Relaxed structures: I4/mmm Sm2O2Te(103) on Pm-3m BaSnO3(110)

2 cells of Sm2O2Te(103) on 3 of BaSnO3(110), with [010] along [001]; the film is strained by +3.3% and +0.3% in the plane and −1.7% along its normal. The learned potential PET-MAD placed the film on the substrate, for up to three pairs of terminations. DFT then relaxed up to 6 Å on each side of the interface, with the rest of the substrate held and the rest of the film rigid, and the same atoms of each slab alone.

The interface (21 Ba, 91 O, 28 Sm, 21 Sn and 14 Te atoms), relaxed in r2SCAN+rVV10:
175
Lattice="4.1233 0 0 0 17.4936 0 0 0 53.76" pbc="T T F"
O 2.063 4.47 7.35
O 2.063 10.302 7.35
O 2.063 16.133 7.35
Ba 0.001 5.684 8.359
Ba 0.001 11.515 8.359
Ba 0.001 17.346 8.359
O 0.001 2.621 8.502
O 0.001 8.452 8.502
O 0.001 14.284 8.502
Sn 2.063 2.974 8.6
Sn 2.063 8.805 8.6
Sn 2.063 14.636 8.6
O 2.062 1.304 9.798
O 2.062 7.136 9.798
O 2.062 12.967 9.798
O 2.058 4.23 10.171
O 2.058 10.061 10.171
O 2.058 15.892 10.171
O 4.123 0.017 11.429
Sn 2.061 5.826 11.434
O 4.123 5.848 11.429
Sn 2.061 11.657 11.434
O 4.123 11.679 11.429
Sn 2.061 17.488 11.434
Ba 4.121 2.889 11.48
Ba 4.121 8.72 11.48
Ba 4.121 14.551 11.48
O 2.062 1.458 12.902
O 2.062 4.373 12.902
O 2.062 7.289 12.902
O 2.062 10.205 12.902
O 2.062 13.12 12.902
O 2.062 16.036 12.902
Ba 0 0 14.36
O 0 2.916 14.36
Sn 2.062 2.916 14.36
Ba 0 5.831 14.36
O 0 8.747 14.36
Sn 2.062 8.747 14.36
Ba 0 11.662 14.36
O 0 14.578 14.36
Sn 2.062 14.578 14.36
O 2.062 1.458 15.818
O 2.062 4.373 15.818
O 2.062 7.289 15.818
O 2.062 10.205 15.818
O 2.062 13.12 15.818
O 2.062 16.036 15.818
O 0 0 17.276
Sn 2.062 0 17.276
Ba 0 2.916 17.276
O 0 5.831 17.276
Sn 2.062 5.831 17.276
Ba 0 8.747 17.276
O 0 11.662 17.276
Sn 2.062 11.662 17.276
Ba 0 14.578 17.276
O 2.062 1.458 18.734
O 2.062 4.373 18.734
O 2.062 7.289 18.734
O 2.062 10.205 18.734
O 2.062 13.12 18.734
O 2.062 16.036 18.734
Ba 0 0 20.192
O 0 2.916 20.192
Sn 2.062 2.916 20.192
Ba 0 5.831 20.192
O 0 8.747 20.192
Sn 2.062 8.747 20.192
Ba 0 11.662 20.192
O 0 14.578 20.192
Sn 2.062 14.578 20.192
O 2.062 1.458 21.649
O 2.062 4.373 21.649
O 2.062 7.289 21.649
O 2.062 10.205 21.649
O 2.062 13.12 21.649
O 2.062 16.036 21.649
O 0 0.027 23.135
Sn 2.062 0.015 23.113
Ba 0 2.949 23.104
O 0 5.795 23.12
Sn 2.062 5.825 23.124
Ba 4.123 8.762 23.095
Sn 2.061 11.646 23.099
O 4.123 11.71 23.056
Ba 4.123 14.512 23.074
O 2.062 4.192 24.437
O 2.06 10.12 24.403
O 2.061 13.164 24.491
O 2.061 7.213 24.639
O 2.061 16.087 24.637
O 2.062 1.392 24.769
O 4.122 8.681 25.831
Ba 0 17.415 25.885
Ba 4.123 5.988 26.03
Sn 2.061 8.826 26.005
Sn 2.062 14.516 25.987
O 0 14.731 26.033
Ba 0.001 11.626 26.106
Sn 2.063 3.018 26.157
O 0.002 2.607 26.469
O 2.063 4.805 27.053
O 2.064 10.443 27.105
O 2.057 13.35 27.53
O 2.063 2.409 28.227
Te 2.028 7.618 28.731
O 0.002 11.573 28.744
Te 2.066 16.597 28.845
Sm 0.002 1.802 29.007
Sm 0.007 13.719 29.111
Sm 2.064 4.609 29.279
Sm 2.064 10.864 29.283
O 0.002 3.885 29.901
O 2.065 12.986 30.093
O 0.004 14.304 31.394
O 2.065 5.374 31.459
Te 2.054 1.74 31.928
Sm 0.003 16.432 31.939
Sm 2.064 7.596 31.97
Te 4.122 10.352 32.032
Sm 0.004 4.632 32.211
Sm 2.065 13.512 32.184
O 0.003 6.84 32.73
O 2.065 15.742 32.735
O 2.064 8.198 34.167
O 0.002 16.945 34.167
Sm 0.001 1.524 34.751
Sm 2.063 10.271 34.751
Te 2.067 4.553 34.88
Te 0.005 13.3 34.88
Sm 0.003 7.572 35.002
Sm 2.064 16.319 35.002
O 2.062 0.897 35.587
O 0.001 9.644 35.587
O 0.002 2.201 37.019
O 2.064 10.948 37.019
Sm 0.001 4.274 37.604
Sm 2.063 13.021 37.604
Te 2.067 7.303 37.732
Te 0.005 16.049 37.732
Sm 2.064 1.575 37.854
Sm 0.003 10.322 37.854
O 2.062 3.647 38.439
O 0.001 12.394 38.439
O 0.002 4.951 39.871
O 2.064 13.698 39.871
Sm 0.001 7.024 40.456
Sm 2.063 15.77 40.456
Te 0.005 1.306 40.584
Te 2.067 10.053 40.584
Sm 2.064 4.325 40.706
Sm 0.003 13.072 40.706
O 2.062 6.397 41.291
O 0.001 15.144 41.291
O 0.002 7.719 42.601
O 2.063 16.466 42.601
Sm 2.062 1.088 43.155
Sm 0.001 9.835 43.155
Te 0.007 4.146 43.376
Sm 2.064 7.017 43.425
Te 2.069 12.893 43.376
Sm 0.002 15.763 43.425
O 0.001 0.442 43.875
O 2.062 9.189 43.875
O 2.063 1.703 45.337
O 0.001 10.45 45.337
Sm 0.002 0.931 45.978
Sm 2.057 3.747 46.007
Sm 2.063 9.678 45.978
Sm 4.119 12.494 46.007
Te 0.001 7.004 46.137
Te 2.062 15.751 46.137
O 0.003 3.039 46.663
O 2.064 11.786 46.663

The strained slab of I4/mmm Sm2O2Te(103) alone (28 O, 28 Sm and 14 Te atoms), relaxed in r2SCAN+rVV10:
70
Lattice="4.1233 0 0 0 17.4936 0 0 0 32" pbc="T T F"
O 2.072 2.706 6.822
O 4.101 11.453 6.821
Te 0.002 7.613 7.431
Te 2.02 16.36 7.43
Sm 0.018 1.924 7.508
Sm 2.07 4.871 7.536
Sm 2.036 10.672 7.506
Sm 4.1 13.617 7.539
O 0.009 4.057 8.214
O 2.037 12.802 8.217
O 2.065 5.345 9.71
O 4.103 14.087 9.711
Sm 2.059 7.566 10.209
Sm 4.107 16.307 10.214
Te 2.052 1.692 10.282
Te 4.073 10.438 10.282
Sm 0.003 4.631 10.487
Sm 2.043 13.37 10.489
O 4.122 6.824 11.048
O 2.047 15.567 11.051
O 2.053 8.159 12.448
O 4.114 16.906 12.448
Sm 4.114 1.485 13.033
Sm 2.052 10.232 13.033
Te 2.056 4.514 13.161
Te 4.117 13.261 13.161
Sm 4.115 7.533 13.283
Sm 2.054 16.28 13.283
O 2.051 0.858 13.868
O 4.113 9.605 13.868
O 4.114 2.163 15.3
O 2.053 10.909 15.3
Sm 4.114 4.235 15.885
Sm 2.052 12.982 15.885
Te 2.056 7.264 16.013
Te 4.117 16.01 16.013
Sm 2.054 1.536 16.135
Sm 4.115 10.283 16.135
O 2.051 3.608 16.72
O 4.113 12.355 16.72
O 4.114 4.912 18.153
O 2.053 13.659 18.153
Sm 4.114 6.985 18.737
Sm 2.052 15.731 18.737
Te 4.117 1.267 18.865
Te 2.056 10.013 18.865
Sm 2.054 4.286 18.987
Sm 4.115 13.033 18.987
O 2.051 6.358 19.572
O 4.113 15.105 19.572
O 4.114 7.68 20.882
O 2.052 16.427 20.882
Sm 2.051 1.049 21.436
Sm 4.113 9.796 21.436
Te 4.119 4.107 21.657
Sm 2.053 6.978 21.706
Te 2.058 12.854 21.657
Sm 4.114 15.724 21.706
O 4.113 0.403 22.156
O 2.052 9.15 22.156
O 2.052 1.664 23.618
O 4.114 10.411 23.618
Sm 4.114 0.892 24.259
Sm 2.046 3.708 24.288
Sm 2.052 9.639 24.259
Sm 4.108 12.455 24.288
Te 4.113 6.965 24.418
Te 2.051 15.712 24.418
O 4.115 3 24.944
O 2.053 11.747 24.944
